Relaxed structures from a DFT study of CF adsorbed on hydroxylated monoclinic HfO2(-111), with 2.3 terminal OH and 2.3 bridging OH per nm²

They can include metastable forms and reference structures, such as a clean host or a free molecule. Learned potentials proposed many of the starting structures, and made any amorphous part.

A slab (CFH12Hf36O78, net moment 1 μB), relaxed in r2SCAN+rVV10 with the first 45 atoms held:
128
Lattice="11.8704 0 0 -4.9449 11.0328 0 0 0 28" pbc="T T F"
H 5.751 0.775 5.004
H 0.148 4.439 5
H 6.411 8.122 5.001
O 6.536 0.742 5.556
O 0.933 4.409 5.553
O 7.196 8.091 5.554
H 7.313 2.317 5.789
H 1.708 5.995 5.787
H -3.897 9.674 5.787
O 7.827 3.063 6.194
O 2.221 6.74 6.193
O -3.384 10.418 6.194
O 10.59 0.437 6.717
O 4.985 4.115 6.717
O -0.62 7.793 6.717
O 4.18 0.523 6.891
O -1.425 4.201 6.891
O 4.84 7.878 6.891
O 1.743 1.992 7.309
Hf 9.5 2.307 7.263
O 8.008 5.67 7.308
Hf 3.895 5.984 7.263
O 2.403 9.348 7.307
Hf -1.71 9.662 7.263
Hf 6.26 0.164 7.485
O 8.253 0.694 7.528
Hf 3.756 2.563 7.468
Hf 0.655 3.841 7.484
O 2.648 4.372 7.528
Hf -1.849 6.241 7.467
Hf 6.92 7.519 7.484
O -2.957 8.05 7.527
Hf 4.416 9.918 7.467
Hf 0.508 0.409 7.787
Hf 6.774 4.087 7.787
Hf 1.168 7.764 7.787
O 5.817 2.115 8.188
O 0.213 5.793 8.187
O 6.478 9.47 8.187
O -0.555 2.245 8.378
O 5.71 5.923 8.378
O 0.104 9.6 8.378
O 8.502 3.201 8.729
O 2.897 6.879 8.728
O -2.708 10.556 8.728
O 3.693 2.746 9.434
O -1.913 6.44 9.436
O 4.355 10.117 9.433
O 6.603 0.144 9.79
O 1.008 3.813 9.786
O 7.274 7.5 9.792
O 0.206 0.296 9.939
O 6.475 3.982 9.936
O 0.865 7.658 9.938
Hf 5.492 1.975 10.293
Hf -0.117 5.65 10.287
Hf 6.154 9.331 10.299
Hf -0.266 2.265 10.546
Hf 5.996 5.956 10.542
O -1.374 4.082 10.622
O 4.883 7.771 10.623
Hf 0.385 9.627 10.572
O 4.233 0.41 10.673
O 9.624 1.682 10.667
O 4.015 5.364 10.663
Hf 2.901 7.179 10.747
O -1.588 9.023 10.657
Hf 8.514 3.498 10.75
Hf -2.698 10.827 10.764
Hf 8.357 0.124 10.977
Hf 2.756 3.801 10.971
Hf -2.855 7.478 11.006
O 1.784 1.769 11.375
O 8.041 5.476 11.37
O 2.416 9.159 11.365
O 7.236 1.956 11.495
O 1.628 5.636 11.488
O -3.976 9.304 11.508
O 4.565 3.034 11.829
O -1.055 6.664 11.84
O 5.203 10.373 11.836
O -0.278 2.493 12.578
O 5.979 6.201 12.57
O 0.31 9.793 12.624
O 8.817 3.507 12.913
O 3.19 7.195 12.914
O 2.424 3.68 13.049
O -2.381 10.803 12.962
O -3.141 7.355 13.117
O 3.079 11.025 13.077
Hf 1.48 1.661 13.512
Hf 7.738 5.367 13.516
Hf 2.1 9.029 13.509
O 5.62 1.469 13.747
O 0.004 5.01 13.704
O 6.247 8.749 13.678
Hf 7.613 1.943 13.806
Hf 4.505 3.282 13.783
Hf 2.002 5.595 13.795
Hf -1.075 6.747 13.806
Hf 5.134 10.56 13.797
Hf -3.675 9.289 13.921
O 0.227 0.09 14.011
Hf -1.257 3.41 14.043
O 6.529 3.798 13.997
Hf 5.002 7.153 14.021
O 0.898 7.409 14.024
Hf -0.567 10.978 14.044
O 9.671 1.551 14.416
O 4.05 5.266 14.41
O 3.28 1.764 14.515
O -2.33 5.27 14.581
O 3.925 9.013 14.556
O -1.588 8.624 14.719
O 1.142 10.114 15.043
O 0.439 2.69 15.093
O 6.66 6.377 15.077
H 0.951 3.449 15.488
H 7.137 7.148 15.514
C -1.673 9.717 15.523
H 1.646 10.826 15.51
O 7.325 1.393 15.739
O 1.684 4.981 15.71
O 7.71 8.62 15.783
H 8.101 1.363 16.304
H 2.442 4.961 16.3
H -3.575 8.697 16.541
F -1.688 9.363 16.831

A slab (CFH12Hf36O78, net moment 1 μB), relaxed in r2SCAN+rVV10 with the first 45 atoms held:
128
Lattice="11.8704 0 0 -4.9449 11.0328 0 0 0 28" pbc="T T F"
H 5.751 0.775 5.004
H 0.148 4.439 5
H 6.411 8.122 5.001
O 6.536 0.742 5.556
O 0.933 4.409 5.553
O 7.196 8.091 5.554
H 7.313 2.317 5.789
H 1.708 5.995 5.787
H -3.897 9.674 5.787
O 7.827 3.063 6.194
O 2.221 6.74 6.193
O -3.384 10.418 6.194
O 10.59 0.437 6.717
O 4.985 4.115 6.717
O -0.62 7.793 6.717
O 4.18 0.523 6.891
O -1.425 4.201 6.891
O 4.84 7.878 6.891
O 1.743 1.992 7.309
Hf 9.5 2.307 7.263
O 8.008 5.67 7.308
Hf 3.895 5.984 7.263
O 2.403 9.348 7.307
Hf -1.71 9.662 7.263
Hf 6.26 0.164 7.485
O 8.253 0.694 7.528
Hf 3.756 2.563 7.468
Hf 0.655 3.841 7.484
O 2.648 4.372 7.528
Hf -1.849 6.241 7.467
Hf 6.92 7.519 7.484
O -2.957 8.05 7.527
Hf 4.416 9.918 7.467
Hf 0.508 0.409 7.787
Hf 6.774 4.087 7.787
Hf 1.168 7.764 7.787
O 5.817 2.115 8.188
O 0.213 5.793 8.187
O 6.478 9.47 8.187
O -0.555 2.245 8.378
O 5.71 5.923 8.378
O 0.104 9.6 8.378
O 8.502 3.201 8.729
O 2.897 6.879 8.728
O -2.708 10.556 8.728
O 3.689 2.764 9.439
O -1.914 6.432 9.433
O 4.357 10.105 9.431
O 6.612 0.14 9.782
O 1.017 3.824 9.805
O 7.26 7.493 9.787
O 0.219 0.312 9.942
O 6.471 3.979 9.936
O 0.864 7.646 9.94
Hf 5.48 1.981 10.302
Hf -0.11 5.649 10.3
Hf 6.152 9.33 10.292
Hf -0.261 2.284 10.549
Hf 0.392 9.626 10.539
O 4.229 0.403 10.62
O -1.382 4.092 10.62
Hf 5.986 5.945 10.561
O 9.627 1.686 10.66
Hf 8.508 3.495 10.749
O 4.012 5.356 10.65
O 4.892 7.768 10.672
O -1.591 9.034 10.657
Hf 2.901 7.158 10.756
Hf -2.694 10.854 10.753
Hf 8.361 0.123 10.963
Hf 2.78 3.794 11.032
Hf -2.853 7.476 10.971
O 1.79 1.805 11.4
O 8.003 5.475 11.376
O 2.437 9.14 11.35
O 7.242 1.947 11.494
O 1.627 5.627 11.524
O -3.976 9.303 11.488
O 4.558 2.986 11.848
O -1.073 6.694 11.835
O 5.225 10.392 11.827
O -0.275 2.524 12.58
O 5.88 6.103 12.625
O 0.371 9.839 12.573
O 8.827 3.51 12.904
O 3.192 7.177 12.936
O -2.402 10.829 12.903
O -3.2 7.337 13.074
O 3.091 11.008 13.053
O 2.534 3.725 13.171
Hf 1.471 1.673 13.533
Hf 7.697 5.33 13.51
Hf 2.132 9.028 13.492
O 5.626 1.283 13.75
O -0.052 5.067 13.656
O 6.27 8.796 13.69
Hf 7.621 1.899 13.793
Hf -1.159 6.876 13.798
Hf -3.61 9.284 13.794
Hf 5.162 10.61 13.784
Hf 4.542 3.006 13.884
Hf 1.887 5.641 13.867
O 0.258 0.108 14.004
Hf -1.266 3.468 14.03
O 6.539 3.702 13.951
Hf 5.023 7.274 14.019
O 0.861 7.458 13.986
Hf -0.609 10.733 14.057
O 9.668 1.567 14.401
O -1.564 8.887 14.434
O 3.939 9.076 14.539
O 3.258 1.508 14.586
O -2.366 5.33 14.57
O 3.83 5.802 14.979
O 0.419 2.717 15.083
O 6.671 6.418 15.057
O 1.098 10.014 15.101
H 0.885 3.497 15.508
C 4.181 4.563 15.46
H 7.191 7.133 15.507
H 1.605 10.775 15.493
O 7.314 1.293 15.711
O 7.929 8.717 15.718
O 1.396 5.049 15.757
H 8.067 1.283 16.307
H -3.187 8.695 16.312
H 2.036 5.12 16.471
F 4.194 4.605 16.822

A slab (CFH12Hf36O78, net moment 1 μB), relaxed in r2SCAN+rVV10 with the first 45 atoms held:
128
Lattice="11.8704 0 0 -4.9449 11.0328 0 0 0 28" pbc="T T F"
H 5.751 0.775 5.004
H 0.148 4.439 5
H 6.411 8.122 5.001
O 6.536 0.742 5.556
O 0.933 4.409 5.553
O 7.196 8.091 5.554
H 7.313 2.317 5.789
H 1.708 5.995 5.787
H -3.897 9.674 5.787
O 7.827 3.063 6.194
O 2.221 6.74 6.193
O -3.384 10.418 6.194
O 10.59 0.437 6.717
O 4.985 4.115 6.717
O -0.62 7.793 6.717
O 4.18 0.523 6.891
O -1.425 4.201 6.891
O 4.84 7.878 6.891
O 1.743 1.992 7.309
Hf 9.5 2.307 7.263
O 8.008 5.67 7.308
Hf 3.895 5.984 7.263
O 2.403 9.348 7.307
Hf -1.71 9.662 7.263
Hf 6.26 0.164 7.485
O 8.253 0.694 7.528
Hf 3.756 2.563 7.468
Hf 0.655 3.841 7.484
O 2.648 4.372 7.528
Hf -1.849 6.241 7.467
Hf 6.92 7.519 7.484
O -2.957 8.05 7.527
Hf 4.416 9.918 7.467
Hf 0.508 0.409 7.787
Hf 6.774 4.087 7.787
Hf 1.168 7.764 7.787
O 5.817 2.115 8.188
O 0.213 5.793 8.187
O 6.478 9.47 8.187
O -0.555 2.245 8.378
O 5.71 5.923 8.378
O 0.104 9.6 8.378
O 8.502 3.201 8.729
O 2.897 6.879 8.728
O -2.708 10.556 8.728
O 3.698 2.754 9.429
O -1.923 6.44 9.437
O 4.355 10.11 9.437
O 6.602 0.135 9.788
O 1.005 3.815 9.781
O 7.288 7.506 9.81
O 0.202 0.284 9.946
O 6.489 3.995 9.944
O 0.865 7.662 9.934
Hf 5.491 1.974 10.29
Hf -0.129 5.657 10.299
Hf 6.161 9.326 10.303
Hf -0.268 2.267 10.539
Hf 6.005 5.97 10.546
O -1.377 4.071 10.62
O 4.881 7.775 10.616
O -1.599 9.031 10.645
Hf 0.374 9.624 10.568
O 4.229 0.413 10.66
O 9.619 1.67 10.66
O 4.026 5.373 10.67
Hf 2.899 7.18 10.746
Hf 8.517 3.493 10.754
Hf -2.708 10.834 10.759
Hf 8.355 0.116 10.974
Hf 2.755 3.809 10.955
Hf -2.813 7.468 11.046
O 1.777 1.788 11.348
O 8.053 5.485 11.414
O 2.388 9.158 11.382
O 7.23 1.944 11.486
O 1.637 5.636 11.481
O -3.985 9.296 11.561
O 4.564 3.041 11.816
O -1.051 6.642 11.833
O 5.191 10.344 11.855
O -0.299 2.45 12.574
O 6.004 6.26 12.58
O 0.253 9.775 12.638
O 8.806 3.459 12.899
O 3.199 7.2 12.912
O -2.39 10.85 12.904
O 2.427 3.675 13.034
O 3.057 11.017 13.078
O -3.023 7.435 13.217
Hf 1.476 1.673 13.493
Hf 7.726 5.339 13.527
Hf 2.075 9.018 13.511
O 5.602 1.461 13.699
O 0.021 4.934 13.697
Hf 7.596 1.925 13.795
Hf 4.493 3.28 13.767
Hf 1.998 5.584 13.788
O 6.238 8.771 13.806
Hf 5.109 10.559 13.813
Hf -1.068 6.649 13.898
Hf -3.673 9.338 13.903
O 0.217 0.101 14.015
O 6.519 3.793 13.984
Hf 4.989 7.157 14.036
O 0.902 7.397 13.978
Hf -0.593 10.984 14.034
Hf -1.267 3.366 14.053
O 9.644 1.526 14.444
O 4.06 5.267 14.392
O 3.277 1.773 14.509
O 9.5 5.17 14.571
O 3.883 9.015 14.568
O 0.439 2.66 15.094
O 6.657 6.352 15.096
O 1.039 10.098 15.067
O -2.016 10.006 15.192
H 0.948 3.423 15.485
H 7.182 7.063 15.533
H 1.559 10.804 15.529
O 7.262 1.37 15.722
O 1.718 4.938 15.69
F 7.96 8.5 15.712
C -0.974 7.361 16.027
H -1.947 9.543 16.036
H 8.015 1.353 16.318
H 2.467 4.927 16.291
O -1 7.947 17.031

A slab (CFH12Hf36O78, net moment 1 μB), relaxed in r2SCAN+rVV10 with the first 45 atoms held:
128
Lattice="11.8704 0 0 -4.9449 11.0328 0 0 0 28" pbc="T T F"
H 5.751 0.775 5.004
H 0.148 4.439 5
H 6.411 8.122 5.001
O 6.536 0.742 5.556
O 0.933 4.409 5.553
O 7.196 8.091 5.554
H 7.313 2.317 5.789
H 1.708 5.995 5.787
H -3.897 9.674 5.787
O 7.827 3.063 6.194
O 2.221 6.74 6.193
O -3.384 10.418 6.194
O 10.59 0.437 6.717
O 4.985 4.115 6.717
O -0.62 7.793 6.717
O 4.18 0.523 6.891
O -1.425 4.201 6.891
O 4.84 7.878 6.891
O 1.743 1.992 7.309
Hf 9.5 2.307 7.263
O 8.008 5.67 7.308
Hf 3.895 5.984 7.263
O 2.403 9.348 7.307
Hf -1.71 9.662 7.263
Hf 6.26 0.164 7.485
O 8.253 0.694 7.528
Hf 3.756 2.563 7.468
Hf 0.655 3.841 7.484
O 2.648 4.372 7.528
Hf -1.849 6.241 7.467
Hf 6.92 7.519 7.484
O -2.957 8.05 7.527
Hf 4.416 9.918 7.467
Hf 0.508 0.409 7.787
Hf 6.774 4.087 7.787
Hf 1.168 7.764 7.787
O 5.817 2.115 8.188
O 0.213 5.793 8.187
O 6.478 9.47 8.187
O -0.555 2.245 8.378
O 5.71 5.923 8.378
O 0.104 9.6 8.378
O 8.502 3.201 8.729
O 2.897 6.879 8.728
O -2.708 10.556 8.728
O 3.696 2.75 9.431
O -1.913 6.434 9.433
O 4.357 10.12 9.435
O 6.604 0.141 9.798
O 1.009 3.814 9.779
O 7.275 7.508 9.794
O 0.206 0.293 9.942
O 6.477 3.984 9.937
O 0.863 7.661 9.942
Hf 5.493 1.972 10.292
Hf -0.105 5.644 10.275
Hf 6.147 9.336 10.297
Hf -0.267 2.267 10.545
Hf 5.994 5.957 10.544
O 4.227 0.409 10.646
O -1.374 4.082 10.62
O 4.884 7.772 10.617
Hf 0.379 9.632 10.608
O 9.625 1.676 10.672
O 4.021 5.369 10.669
Hf 2.898 7.185 10.748
O -1.599 9.025 10.67
Hf 8.515 3.49 10.751
Hf -2.692 10.844 10.76
Hf 8.351 0.119 10.985
Hf 2.76 3.804 10.966
Hf -2.852 7.469 10.988
O 1.78 1.781 11.364
O 8.043 5.472 11.368
O 2.418 9.16 11.367
O 7.234 1.953 11.498
O 1.631 5.638 11.48
O -3.984 9.308 11.534
O 4.569 3.033 11.82
O -1.048 6.66 11.817
O 5.199 10.353 11.849
O -0.282 2.496 12.576
O 5.998 6.229 12.579
O 0.309 9.803 12.654
O 8.807 3.506 12.919
O 3.198 7.196 12.913
O -2.377 10.835 12.946
O 2.429 3.688 13.037
O -3.127 7.359 13.103
O 3.074 11.022 13.085
Hf 1.479 1.673 13.511
Hf 7.747 5.358 13.504
Hf 2.079 9.034 13.516
O 0.007 5.005 13.694
O 5.587 1.43 13.764
Hf 7.582 1.926 13.82
Hf 4.511 3.272 13.775
Hf 2.009 5.589 13.796
Hf -1.061 6.756 13.763
O 6.261 8.759 13.76
Hf -3.658 9.323 13.797
Hf 5.122 10.566 13.809
O 0.22 0.093 13.99
Hf -1.262 3.41 14.04
O 6.527 3.797 13.995
Hf 4.993 7.159 14.029
O 0.906 7.391 14.021
Hf -0.627 10.94 14.21
O 9.663 1.551 14.416
O 4.065 5.273 14.413
O 3.262 1.816 14.515
O -2.324 5.294 14.568
O -1.476 8.771 14.572
O 3.922 9.009 14.56
O 0.429 2.69 15.092
O 6.687 6.385 15.096
O 1.15 10.061 15.093
H 0.945 3.445 15.49
H 7.208 7.077 15.545
H -1.726 8.723 15.507
H 1.639 10.767 15.574
O 1.691 4.968 15.706
F -3.78 8.677 15.684
O 7.325 1.399 15.755
C -1.663 10.972 16.213
H 8.104 1.392 16.317
H 2.447 4.935 16.298
O 2.804 0.057 17.261

A slab (CFH12Hf36O78, net moment 1 μB), relaxed in r2SCAN+rVV10 with the first 45 atoms held:
128
Lattice="11.8704 0 0 -4.9449 11.0328 0 0 0 28" pbc="T T F"
H 5.751 0.775 5.004
H 0.148 4.439 5
H 6.411 8.122 5.001
O 6.536 0.742 5.556
O 0.933 4.409 5.553
O 7.196 8.091 5.554
H 7.313 2.317 5.789
H 1.708 5.995 5.787
H -3.897 9.674 5.787
O 7.827 3.063 6.194
O 2.221 6.74 6.193
O -3.384 10.418 6.194
O 10.59 0.437 6.717
O 4.985 4.115 6.717
O -0.62 7.793 6.717
O 4.18 0.523 6.891
O -1.425 4.201 6.891
O 4.84 7.878 6.891
O 1.743 1.992 7.309
Hf 9.5 2.307 7.263
O 8.008 5.67 7.308
Hf 3.895 5.984 7.263
O 2.403 9.348 7.307
Hf -1.71 9.662 7.263
Hf 6.26 0.164 7.485
O 8.253 0.694 7.528
Hf 3.756 2.563 7.468
Hf 0.655 3.841 7.484
O 2.648 4.372 7.528
Hf -1.849 6.241 7.467
Hf 6.92 7.519 7.484
O -2.957 8.05 7.527
Hf 4.416 9.918 7.467
Hf 0.508 0.409 7.787
Hf 6.774 4.087 7.787
Hf 1.168 7.764 7.787
O 5.817 2.115 8.188
O 0.213 5.793 8.187
O 6.478 9.47 8.187
O -0.555 2.245 8.378
O 5.71 5.923 8.378
O 0.104 9.6 8.378
O 8.502 3.201 8.729
O 2.897 6.879 8.728
O -2.708 10.556 8.728
O 3.702 2.774 9.433
O -1.908 6.432 9.43
O 4.355 10.119 9.432
O 6.619 0.153 9.791
O 0.999 3.82 9.799
O 7.278 7.492 9.779
O 0.202 0.308 9.942
O 6.473 3.972 9.944
O 0.869 7.662 9.935
Hf 5.49 1.979 10.293
Hf -0.112 5.652 10.293
Hf 6.158 9.323 10.278
Hf 6.001 5.948 10.544
Hf 0.39 9.638 10.541
O 4.222 0.415 10.593
Hf -0.278 2.279 10.608
O -1.38 4.088 10.647
O 4.887 7.761 10.597
O 9.614 1.673 10.681
O 4.028 5.349 10.689
Hf 2.91 7.167 10.748
O -1.58 9.046 10.678
Hf -2.706 10.862 10.746
Hf 8.52 3.485 10.766
Hf 8.361 0.114 10.988
Hf 2.748 3.795 10.983
Hf -2.845 7.485 10.966
O 1.762 1.805 11.359
O 8.052 5.455 11.365
O 2.432 9.146 11.361
O 7.228 1.955 11.532
O 1.631 5.633 11.492
O -3.977 9.318 11.479
O -1.042 6.703 11.823
O 5.214 10.331 11.826
O 4.527 2.95 11.856
O 5.999 6.234 12.563
O 0.407 9.961 12.575
O -0.339 2.468 12.652
O 3.213 7.189 12.913
O -2.403 10.868 12.908
O 8.86 3.485 13.004
O -3.17 7.384 13.037
O 2.424 3.681 13.079
O 3.14 11.027 13.095
Hf 1.435 1.679 13.501
Hf 7.746 5.365 13.5
Hf 2.148 9.036 13.494
O 6.276 8.7 13.724
Hf 7.563 1.95 13.802
Hf 4.469 3.224 13.807
O 0 5.126 13.77
Hf 1.995 5.617 13.817
Hf -1.103 6.955 13.778
Hf -3.6 9.278 13.803
Hf 5.195 10.444 13.78
O 5.624 1.419 13.908
O 6.47 3.804 13.867
O 0.242 0.053 14.02
Hf 5.011 7.101 14.043
O 0.919 7.485 13.961
Hf -0.617 10.832 14.042
Hf -1.244 3.62 14.21
O 4.071 5.236 14.41
O -1.534 8.959 14.42
O 3.26 1.649 14.546
O -2.341 5.486 14.501
O 9.653 1.373 14.603
O 3.935 8.969 14.571
O 0.541 2.72 15.056
O 6.696 6.365 15.092
O 1.079 10.028 15.105
H 9.833 1.607 15.531
H 7.215 7.11 15.5
H 1.624 10.708 15.541
H 1.013 3.394 15.589
O 7.973 8.654 15.713
O 1.735 5.13 15.756
C 7.382 1.779 16.023
F 10.046 3.384 16.07
H 2.503 5.133 16.332
H -3.139 8.62 16.301
O 7.238 1.789 17.175
